Relaxed structures: P63/mmc LaSeF(10-10) on Fd-3m Ge(100)

1 cell of LaSeF(10-10) on 2 of Ge(100), with [1-210] along [011]; the film is strained by −2.3% and −4.9% in the plane and +3.5% along its normal. The learned potential PET-MAD placed the film on the substrate, for up to three pairs of terminations. DFT then relaxed up to 6 Å on each side of the interface, with the rest of the substrate held and the rest of the film rigid, and the same atoms of each slab alone.

The interface (10 F, 32 Ge, 4 H, 10 La and 10 Se atoms), relaxed in r2SCAN+rVV10:
66
Lattice="4.0008 0 0 0 8.0016 0 0 0 57.6" pbc="T T F"
H 1.194 2.016 6.988
H 2.812 2.007 6.993
H 1.194 6.016 6.988
H 2.812 6.008 6.993
Ge 0.005 2.009 7.933
Ge 0.005 6.01 7.933
Ge 0.003 0.008 9.31
Ge 0.003 4.009 9.31
Ge 2.004 0.005 10.719
Ge 2.004 4.005 10.719
Ge 2.001 2.005 12.14
Ge 2.001 6.005 12.14
Ge 0 2 13.557
Ge 0 6.001 13.557
Ge 0 0 14.971
Ge 0 4.001 14.971
Ge 2 0 16.386
Ge 2 4.001 16.386
Ge 2 2 17.8
Ge 2 6.001 17.8
Ge 0 2 19.215
Ge 0 6.001 19.215
Ge 0 0 20.629
Ge 0 4.001 20.629
Ge 2 0 22.044
Ge 2 4.001 22.044
Ge 2 2 23.458
Ge 2 6.001 23.458
Ge 0.006 1.999 24.893
Ge 0.002 6.002 24.879
Ge 3.963 4.013 26.31
Ge 3.958 7.988 26.315
Ge 1.962 4.157 27.761
Ge 1.954 7.838 27.769
Ge 2.583 1.998 28.764
Ge 2.145 5.995 29.453
F 1.455 2.044 30.608
La 3.479 2.042 31.967
Se 1.466 4.083 33.06
Se 1.467 7.997 33.052
La 3.466 6.042 34.312
F 3.466 2.037 34.38
F 1.465 6.044 35.589
La 1.465 2.041 35.652
Se 3.465 0.037 36.859
Se 3.465 4.045 36.856
F 1.464 2.043 38.141
La 1.464 6.042 38.072
La 3.464 2.041 39.428
F 3.465 6.039 39.359
Se 1.465 0.04 40.633
Se 1.466 4.04 40.637
La 3.465 6.042 41.841
F 3.465 2.043 41.91
F 1.464 6.039 43.129
La 1.464 2.041 43.197
Se 3.463 0.037 44.398
Se 3.464 4.038 44.404
La 1.466 6.041 45.617
F 1.462 2.037 45.659
F 3.466 6.039 46.904
La 3.459 2.038 46.959
Se 1.462 0.081 48.182
Se 1.463 3.992 48.186
La 3.462 6.039 49.33
F 1.464 6.038 50.63

The strained slab of P63/mmc LaSeF(10-10) alone (10 F, 10 La and 10 Se atoms), relaxed in r2SCAN+rVV10:
30
Lattice="4.0008 0 0 0 8.0016 0 0 0 33.6" pbc="T T F"
F 1.452 2.047 6.805
La 3.452 2.046 8.103
Se 1.452 4.1 9.228
Se 1.452 7.993 9.227
F 3.453 2.047 10.52
La 3.452 6.047 10.497
La 1.453 2.046 11.804
F 1.452 6.046 11.772
Se 3.454 0.047 13.023
Se 3.453 4.045 13.02
La 1.453 6.046 14.236
F 1.453 2.047 14.305
F 3.453 6.043 15.523
La 3.453 2.045 15.592
Se 1.453 0.044 16.797
Se 1.454 4.045 16.802
La 3.453 6.046 18.006
F 3.453 2.047 18.074
F 1.453 6.043 19.293
La 1.453 2.045 19.362
Se 3.451 0.042 20.562
Se 3.453 4.043 20.568
F 1.45 2.042 21.823
La 1.454 6.046 21.781
La 3.448 2.042 23.123
F 3.455 6.043 23.068
Se 1.45 0.086 24.346
Se 1.451 3.997 24.35
La 3.451 6.044 25.494
F 1.452 6.042 26.795
